Relaxed crystal structures

PbTi2O5 (Pbam), relaxed in r2SCAN:
{"group": "Pbam", "cell": {"a": 7.84, "b": 8.689, "c": 5.98}, "sites": [["Pb", "4g", 0.1385, 0.1632, 0], ["Ti", "4f", 0, 0.5, 0.2443], ["Ti", "4h", 0.3827, 0.3593, 0.5], ["O", "4e", 0, 0, 0.2982], ["O", "4g", 0.1492, 0.4499, 0], ["O", "4h", 0.1626, 0.4296, 0.5], ["O", "8i", 0.4041, 0.2041, 0.2726]]}

La2SiO5 (P21/c), relaxed in PBEsol:
{"group": "P2_1/c", "cell": {"a": 9.256, "b": 7.559, "c": 6.97, "beta": 108.87}, "sites": [["La", "4e", 0.1106, 0.1576, 0.4053], ["La", "4e", 0.5113, 0.6251, 0.2333], ["Si", "4e", 0.201, 0.5753, 0.4574], ["O", "4e", 0.2093, 0.4247, 0.6333], ["O", "4e", 0.133, 0.462, 0.2456], ["O", "4e", 0.3811, 0.6318, 0.5064], ["O", "4e", 0.0895, 0.7415, 0.4467], ["O", "4e", 0.3883, 0.3735, 0.0471]]}

Nd2SiO5 (P21/c), relaxed in r2SCAN:
{"group": "P2_1/c", "cell": {"a": 9.268, "b": 7.296, "c": 6.9, "beta": 108.29}, "sites": [["Nd", "4e", 0.11, 0.1521, 0.4077], ["Nd", "4e", 0.5218, 0.6239, 0.2348], ["Si", "4e", 0.2016, 0.5827, 0.4564], ["O", "4e", 0.2043, 0.4308, 0.6345], ["O", "4e", 0.1347, 0.4611, 0.2489], ["O", "4e", 0.3818, 0.6347, 0.5063], ["O", "4e", 0.0931, 0.7567, 0.4416], ["O", "4e", 0.3831, 0.3769, 0.0464]]}

Ba2ReO5 (Pnma), relaxed in r2SCAN:
{"group": "Pnma", "cell": {"a": 7.312, "b": 5.817, "c": 11.45}, "sites": [["Ba", "4c", 0.1687, 0.25, 0.4223], ["Ba", "4c", 0.4684, 0.25, 0.7106], ["Re", "4c", 0.174, 0.25, 0.0646], ["O", "4a", 0, 0, 0], ["O", "8d", 0.3299, 0.0139, 0.1166], ["O", "4c", 0.2739, 0.25, 0.9123], ["O", "4c", 0.0237, 0.25, 0.19]]}

Ba2OsO5 (Pnma), no spin, relaxed in r2SCAN:
{"group": "Pnma", "cell": {"a": 7.331, "b": 5.609, "c": 11.626}, "sites": [["Ba", "4c", 0.1535, 0.25, 0.42], ["Ba", "4c", 0.4895, 0.25, 0.7183], ["Os", "4c", 0.1613, 0.25, 0.0619], ["O", "4a", 0, 0, 0], ["O", "8d", 0.3137, 0.0102, 0.1169], ["O", "4c", 0.2926, 0.25, 0.9134], ["O", "4c", 0.0176, 0.25, 0.1961]]}

Ca2UO5 (P21/c), relaxed in PBEsol:
{"group": "P2_1/c", "cell": {"a": 7.843, "b": 5.43, "c": 11.332, "beta": 108.03}, "sites": [["U", "2a", 0, 0, 0], ["U", "2b", 0.5, 0, 0], ["Ca", "4e", 0.3477, 0.441, 0.182], ["Ca", "4e", 0.8476, 0.4926, 0.1378], ["O", "4e", 0.2498, 0.1836, 0.0035], ["O", "4e", 0.0516, 0.1694, 0.1734], ["O", "4e", 0.8819, 0.3098, 0.9298], ["O", "4e", 0.6211, 0.2204, 0.1442], ["O", "4e", 0.4819, 0.2557, 0.867]]}

Sm2GeO5 (P21/c), relaxed in r2SCAN:
{"group": "P2_1/c", "cell": {"a": 9.385, "b": 7.154, "c": 6.905, "beta": 105.8}, "sites": [["Sm", "4e", 0.1285, 0.1355, 0.4455], ["Sm", "4e", 0.5258, 0.6276, 0.2317], ["Ge", "4e", 0.1984, 0.5897, 0.4729], ["O", "4e", 0.213, 0.4163, 0.6643], ["O", "4e", 0.108, 0.4446, 0.2733], ["O", "4e", 0.39, 0.6323, 0.5073], ["O", "4e", 0.1101, 0.7931, 0.5021], ["O", "4e", 0.3878, 0.3831, 0.0619]]}

La2TiO5 (P21/c), relaxed in PBEsol:
{"group": "P2_1/c", "cell": {"a": 9.68, "b": 7.373, "c": 7.122, "beta": 105.79}, "sites": [["La", "4e", 0.1293, 0.1382, 0.4428], ["La", "4e", 0.5229, 0.6271, 0.2347], ["Ti", "4e", 0.2004, 0.5897, 0.4729], ["O", "4e", 0.2147, 0.4154, 0.6613], ["O", "4e", 0.1173, 0.4445, 0.2705], ["O", "4e", 0.3932, 0.6332, 0.5138], ["O", "4e", 0.1035, 0.7902, 0.4945], ["O", "4e", 0.3889, 0.3826, 0.0585]]}

Nd2TiO5 (P21/c), relaxed in PBEsol:
{"group": "P2_1/c", "cell": {"a": 9.649, "b": 7.19, "c": 7.028, "beta": 103.96}, "sites": [["Nd", "4e", 0.1368, 0.142, 0.4625], ["Nd", "4e", 0.5304, 0.6229, 0.2334], ["Ti", "4e", 0.2019, 0.5966, 0.4807], ["O", "4e", 0.2153, 0.423, 0.676], ["O", "4e", 0.1263, 0.4374, 0.2873], ["O", "4e", 0.3948, 0.6381, 0.5191], ["O", "4e", 0.1006, 0.8028, 0.494], ["O", "4e", 0.3893, 0.3824, 0.0647]]}

Pm2GeO5 (P21/c), relaxed in r2SCAN:
{"group": "P2_1/c", "cell": {"a": 9.439, "b": 7.208, "c": 6.959, "beta": 106.1}, "sites": [["Pm", "4e", 0.1267, 0.1362, 0.4408], ["Pm", "4e", 0.5255, 0.6274, 0.2322], ["Ge", "4e", 0.1989, 0.5894, 0.4714], ["O", "4e", 0.2121, 0.4172, 0.6607], ["O", "4e", 0.1105, 0.4468, 0.2703], ["O", "4e", 0.3897, 0.6322, 0.5075], ["O", "4e", 0.1088, 0.7905, 0.4959], ["O", "4e", 0.3872, 0.3828, 0.0597]]}

Sm2GeO5 (C2/c), relaxed in r2SCAN:
{"group": "C2/c", "cell": {"a": 15.13, "b": 6.926, "c": 10.691, "beta": 122.01}, "sites": [["Sm", "8f", 0.535, 0.756, 0.4611], ["Sm", "8f", 0.1375, 0.3646, 0.8329], ["Ge", "8f", 0.3165, 0.5935, 0.1879], ["O", "8f", 0.4157, 0.4893, 0.354], ["O", "8f", 0.3851, 0.7978, 0.1842], ["O", "8f", 0.1994, 0.6489, 0.1719], ["O", "8f", 0.2979, 0.4356, 0.0478], ["O", "8f", 0.0181, 0.4036, 0.8992]]}

Sm2GeO5 (Pnma), relaxed in r2SCAN:
{"group": "Pnma", "cell": {"a": 10.534, "b": 3.799, "c": 11.128}, "sites": [["Sm", "4c", 0.1005, 0.25, 0.2176], ["Sm", "4c", 0.1373, 0.25, 0.5555], ["Ge", "4c", 0.184, 0.25, 0.874], ["O", "4c", 0.489, 0.25, 0.1035], ["O", "4c", 0.2222, 0.25, 0.0313], ["O", "4c", 0.2679, 0.25, 0.7315], ["O", "4c", 0.5227, 0.25, 0.6614], ["O", "4c", 0.2664, 0.25, 0.3765]]}
